Relaxed crystal structures

Hf7TiO16 (P-1), relaxed in r2SCANh:
{"group": "P-1", "cell": {"a": 8.397, "b": 8.466, "c": 9.406, "alpha": 111.03, "beta": 107.67, "gamma": 105.04}, "sites": [["Hf", "2i", 0.1212, 0.3689, 0.0364], ["Hf", "2i", 0.1242, 0.8672, 0.5359], ["Hf", "2i", 0.1641, 0.1601, 0.2838], ["Hf", "2i", 0.3314, 0.8399, 0.2136], ["Hf", "2i", 0.3341, 0.3449, 0.72], ["Hf", "2i", 0.3739, 0.1288, 0.9659], ["Hf", "2i", 0.374, 0.632, 0.467], ["Ti", "2i", 0.1717, 0.6528, 0.778], ["O", "2i", 0.0878, 0.8817, 0.1419], ["O", "2i", 0.0893, 0.3914, 0.6444], ["O", "2i", 0.0989, 0.3961, 0.2659], ["O", "2i", 0.112, 0.9012, 0.7662], ["O", "2i", 0.1327, 0.1004, 0.4903], ["O", "2i", 0.1334, 0.5952, 0.9847], ["O", "2i", 0.2377, 0.697, 0.6185], ["O", "2i", 0.2432, 0.2038, 0.1144], ["O", "2i", 0.2581, 0.8001, 0.3916], ["O", "2i", 0.2621, 0.3039, 0.8934], ["O", "2i", 0.3614, 0.8973, 0.0075], ["O", "2i", 0.3671, 0.4054, 0.5152], ["O", "2i", 0.3897, 0.101, 0.7349], ["O", "2i", 0.3892, 0.6018, 0.2366], ["O", "2i", 0.4046, 0.6214, 0.8586], ["O", "2i", 0.4131, 0.1204, 0.3593]]}

Zr3TiO8 (P1), relaxed in r2SCANh:
{"group": "P1", "cell": {"a": 5.087, "b": 5.063, "c": 5.344, "alpha": 89.17, "beta": 97.39, "gamma": 87.73}, "sites": [["Ti", "1a", 0.2754, 0.0395, 0.2083], ["Zr", "1a", 0.7516, 0.5465, 0.3007], ["Zr", "1a", 0.7594, 0.9737, 0.8001], ["Zr", "1a", 0.3072, 0.4726, 0.737], ["O", "1a", 0.1128, 0.2924, 0.379], ["O", "1a", 0.996, 0.8027, 0.1363], ["O", "1a", 0.9759, 0.7055, 0.6288], ["O", "1a", 0.0944, 0.1951, 0.8861], ["O", "1a", 0.4804, 0.8036, 0.4676], ["O", "1a", 0.5658, 0.2402, 0.075], ["O", "1a", 0.6168, 0.301, 0.584], ["O", "1a", 0.4991, 0.7427, 0.9799]]}

Hf2TiO6 (P42/mnm), relaxed in r2SCANh:
{"group": "P4_2/mnm", "cell": {"a": 4.745, "c": 9.389}, "sites": [["Hf", "4e", 0, 0, 0.3329], ["Ti", "2a", 0, 0, 0], ["O", "4f", 0.2954, 0.2954, 0], ["O", "8j", 0.3092, 0.3092, 0.3414]]}

Hf2TiO6 (Pbcn), relaxed in r2SCANh:
{"group": "Pbcn", "cell": {"a": 14.415, "b": 5.58, "c": 5.088}, "sites": [["Ti", "4c", 0, 0.1698, 0.25], ["Hf", "8d", 0.1628, 0.3081, 0.7262], ["O", "8d", 0.0866, 0.3848, 0.3907], ["O", "8d", 0.0732, 0.1013, 0.9358], ["O", "8d", 0.2592, 0.0984, 0.5499]]}

TiGe2O6 (C2/c), relaxed in r2SCANh:
{"group": "C2/c", "cell": {"a": 9.933, "b": 8.863, "c": 5.544, "beta": 109.89}, "sites": [["Ti", "4e", 0, 0.1015, 0.25], ["Ge", "8f", 0.2045, 0.4136, 0.2571], ["O", "8f", 0.1078, 0.0681, 0.625], ["O", "8f", 0.1351, 0.5224, 0.4454], ["O", "8f", 0.1416, 0.2298, 0.2446]]}

TiGe2O6 (P42/mnm), relaxed in r2SCANh:
{"group": "P4_2/mnm", "cell": {"a": 4.459, "c": 8.681}, "sites": [["Ti", "2a", 0, 0, 0], ["Ge", "4e", 0, 0, 0.3335], ["O", "4f", 0.3106, 0.3106, 0], ["O", "8j", 0.3023, 0.3023, 0.3292]]}

TiGe2O6 (P42/mnm), relaxed in HSEsol:
{"group": "P4_2/mnm", "cell": {"a": 4.433, "c": 8.645}, "sites": [["Ti", "2a", 0, 0, 0], ["Ge", "4e", 0, 0, 0.3335], ["O", "4f", 0.3101, 0.3101, 0], ["O", "8j", 0.3025, 0.3025, 0.3295]]}

BaTi6O13 (P-1), relaxed in r2SCANh:
{"group": "P-1", "cell": {"a": 7.46, "b": 7.516, "c": 9.868, "alpha": 72.45, "beta": 74.54, "gamma": 61.02}, "sites": [["Ba", "2i", 0.176, 0.0314, 0.1305], ["Ti", "2i", 0.0915, 0.1555, 0.5031], ["Ti", "2i", 0.1811, 0.3717, 0.7517], ["Ti", "2i", 0.2553, 0.5073, 0.2792], ["Ti", "2i", 0.2909, 0.5413, 0.9809], ["Ti", "2i", 0.3693, 0.7248, 0.5024], ["Ti", "2i", 0.4213, 0.9166, 0.7679], ["O", "2i", 0.0474, 0.4147, 0.3743], ["O", "2i", 0.0633, 0.6748, 0.1408], ["O", "2i", 0.1018, 0.8739, 0.5991], ["O", "2i", 0.1308, 0.5414, 0.8722], ["O", "2i", 0.1912, 0.7113, 0.3767], ["O", "2i", 0.2232, 0.1514, 0.6397], ["O", "2i", 0.2407, 0.8287, 0.8902], ["O", "2i", 0.3315, 0.99, 0.3878], ["O", "2i", 0.3445, 0.2927, 0.1401], ["O", "2i", 0.3728, 0.131, 0.8526], ["O", "2i", 0.3818, 0.4456, 0.609], ["O", "2i", 0.4445, 0.5829, 0.1167], ["O", "2i", 0.483, 0.2764, 0.3665]]}
